Relaxed point defects in Sc2Mo3O12 (Pbcn)

Each is one defect in a periodic cell, named by the atoms that it adds and removes. Nearby atoms may have rearranged, and its site needn't be the most stable one. Unless it was free, the lattice is the bulk crystal's, which may come from another functional.

One O vacancy (Mo24O95Sc16), relaxed in r2SCAN:
135
Lattice="0 9.5914 9.686 0 0 -19.372 -13.2949 -19.1829 -9.686" pbc="T T T"
O -9.844 -12.683 -23.971
O -12.896 -17.436 -23.498
O -12.537 -13.147 -22.988
Mo -6.691 -9.351 -21.76
O -12.132 -15.158 -20.987
O -7.918 -10.366 -21.001
O -5.839 -8.413 -20.537
O -4.709 -5.581 -20.303
Sc -11.712 -16.772 -19.713
O -3.506 -3.1 -19.482
O -10.226 -11.395 -19.265
Sc -5.06 -7.203 -19.034
O -7.007 -6.407 -18.812
O -12.997 -11.222 -18.584
O -11.377 -8.855 -18.501
Mo -8.568 -5.815 -18.282
Mo -11.397 -10.594 -18.215
O -12.527 -15.66 -18.146
O -7.759 -10.638 -18.045
O -4.413 -6.046 -17.399
O -2.33 -1.332 -17.332
Mo -13.29 -14.62 -16.949
O -8.836 -6.346 -16.614
O -11.039 -10.9 -16.514
O -12.066 -13.593 -16.202
O -5.803 -1.262 -15.76
Mo -4.721 -5.796 -15.683
Mo -1.939 -1.002 -15.646
O -4.743 -4.064 -15.361
O -1.86 0.743 -15.395
O -6.282 -6.5 -15.261
Sc -11.715 -12.002 -14.866
Sc -8.195 -7.224 -14.852
O -3.167 -1.699 -14.588
O -10.08 -7.982 -14.454
O -9.819 -12.641 -14.344
Sc -5.071 -2.392 -14.167
Sc -1.583 2.417 -14.183
O -12.909 -17.441 -13.782
O -7.022 -3.144 -13.816
O -8.537 -5.591 -13.657
O -11.493 -10.34 -13.611
Mo -11.36 -8.597 -13.397
O -7.441 -8.46 -13.383
O -12.514 -13.186 -13.347
Mo -8.561 -3.842 -13.337
O -5.526 -0.786 -12.904
O -1.241 4.013 -12.853
O -4.44 -3.418 -12.455
O -2.261 1.319 -12.528
Mo -6.659 -9.38 -12.091
Mo -0.039 5.048 -12.084
O -11.002 -8.237 -11.708
O -8.8 -3.54 -11.62
O -12.124 -15.199 -11.338
O -7.847 -10.411 -11.294
O -5.918 -8.292 -10.921
O -0.824 6.082 -10.892
Mo -4.766 -3.728 -10.752
Mo -1.922 0.975 -10.832
O -1.878 -0.771 -10.601
O -4.939 -5.467 -10.525
O -0.353 1.656 -10.418
O -6.25 -2.905 -10.272
Sc -11.721 -16.794 -10.032
Sc -8.255 -2.33 -9.935
O -3.437 -3.133 -9.764
O -3.165 1.67 -9.79
O -10.111 -11.306 -9.513
O -9.85 -6.425 -9.542
Sc -5.11 -7.177 -9.349
Sc -1.628 7.199 -9.318
O -12.919 -11.244 -8.942
O -7.061 -6.526 -8.892
O -11.374 -8.826 -8.789
O -8.466 -4.021 -8.726
Mo -11.355 -10.567 -8.509
Mo -8.594 -5.765 -8.494
O -12.475 -15.669 -8.444
O -1.2 5.589 -8.039
O -5.572 0.967 -7.906
O -4.417 -6.089 -7.691
O -2.259 -1.303 -7.714
Mo -13.258 -14.635 -7.252
Mo -6.676 -0.225 -7.225
O -11.043 -10.891 -6.802
O -8.956 -6.11 -6.803
O -12.038 -13.627 -6.473
O -7.802 -8.811 -6.447
Mo -4.737 -5.761 -5.99
Mo -1.927 -1.003 -6.01
O -0.786 3.578 -6.036
O -6.04 -1.174 -5.884
O -4.798 -4.016 -5.737
O -1.799 0.735 -5.746
O -6.292 -6.462 -5.557
O -0.378 7.872 -5.586
Sc -11.727 -12.01 -5.161
Sc -8.232 -7.198 -5.16
O -3.223 -1.665 -5.013
O -3.468 3.035 -5.019
O -10.109 -7.943 -4.716
Sc -5.097 -2.376 -4.483
Sc -1.57 2.398 -4.511
O -7.017 -3.14 -4.013
O -11.495 -10.348 -3.937
O -8.576 -5.547 -3.935
Mo -11.376 -8.607 -3.687
O -7.461 -8.28 -3.553
Mo -8.596 -3.811 -3.637
O -1.251 4 -3.179
O -5.413 -0.815 -3.099
O -2.246 1.279 -2.871
O -4.374 -3.481 -2.844
Mo -0.02 5.019 -2.434
O -11.023 -8.294 -1.991
O -8.95 -3.517 -1.933
Mo -4.724 -3.835 -1.154
Mo -1.952 1.007 -1.155
O -0.775 6.062 -1.234
O -1.951 -0.726 -0.843
O -6.31 -3.194 -0.727
O -0.38 1.675 -0.727
Sc -8.225 -2.428 -0.294
O -3.209 1.789 -0.193
O -9.826 -6.474 0.048
Sc -1.55 7.187 0.336
O -8.565 -4.054 0.985
O -7.431 -1.26 1.241
O -5.432 0.783 1.626
O -1.138 5.592 1.641
Mo -6.618 -0.245 2.429
O -0.79 3.564 3.638
O -0.4 7.821 4.099
O -3.473 3.115 4.698
